Relaxed structures from a DFT study of gaseous SnF4(PH3); name: tetrafluoro(phosphine)tin

They can include metastable forms and fragments. An ion may have rearranged or come apart. Learned potentials proposed many of the starting structures.

The neutral form of SnF4(PH3) (4 F, 3 H, 1 P and 1 Sn atoms, singlet), relaxed in ωB97X-D3(BJ):
9
pbc="F F F"
Sn -0.456 -0.07 -1.191
F -1.132 -0.196 -2.955
F 1.037 -1.251 -1.372
F -1.991 -0.703 -0.244
F -0.091 1.805 -1.147
P 0.49 0.08 1.286
H 1.806 0.541 1.436
H 0.536 -1.12 2.01
H -0.198 0.914 2.178

The cation of SnF4(PH3) (4 F, 3 H, 1 P and 1 Sn atoms, charge +1, doublet), relaxed in ωB97X-D3(BJ):
9
pbc="F F F"
Sn -1.295 0.571 -1.538
F -1.704 -0.908 -2.593
F -0.017 -0.099 -0.23
F -2.7 1.177 -0.473
F -0.362 1.925 -2.414
P 1.29 -0.44 1.708
H 2.364 -0.413 0.816
H 0.683 -1.697 1.724
H 1.74 -0.116 3

The anion of SnF4(PH3) (4 F, 3 H, 1 P and 1 Sn atoms, charge -1, doublet), relaxed in ωB97X-D3(BJ):
9
pbc="F F F"
Sn -1.278 -0.468 -1.349
F 0.637 -0.547 -1.723
F -1.137 -1.476 0.397
F -1.814 0.161 -3.185
F -1.39 1.286 -0.497
P 1.159 -0.094 2.02
H 0.148 0.77 1.55
H 1.519 -0.551 0.735
H 2.156 0.92 2.054

The neutral form of SnF3(PH3) (3 F, 3 H, 1 P and 1 Sn atoms, doublet), relaxed in ωB97X-D3(BJ):
8
pbc="F F F"
Sn 0.855 1.293 0.148
F -0.722 1.536 1.233
F 1.713 -0.236 0.966
F 1.971 2.737 0.783
P -0.7 -0.913 -0.728
H -1.143 -1.562 0.435
H -0.071 -1.987 -1.381
H -1.903 -0.869 -1.457

The cation of SnF3(PH3) (3 F, 3 H, 1 P and 1 Sn atoms, charge +1, singlet), relaxed in ωB97X-D3(BJ):
8
pbc="F F F"
Sn 0.651 0.887 0.67
F -0.637 1.646 1.79
F 1.963 -0.087 1.574
F 1.323 2.054 -0.625
P -0.628 -0.857 -0.65
H -1.335 -1.725 0.191
H 0.224 -1.645 -1.434
H -1.56 -0.271 -1.516

The anion of SnF3(PH3) (3 F, 3 H, 1 P and 1 Sn atoms, charge -1, singlet), relaxed in ωB97X-D3(BJ):
8
pbc="F F F"
Sn 0.49 -2.233 0.661
F 1.61 -0.608 1.005
F 0.231 -1.8 -1.275
F -1.204 -1.346 1.254
P 0.137 1.827 -0.227
H -0.98 2.34 -0.947
H 0.365 0.765 -1.126
H -0.649 1.054 0.653
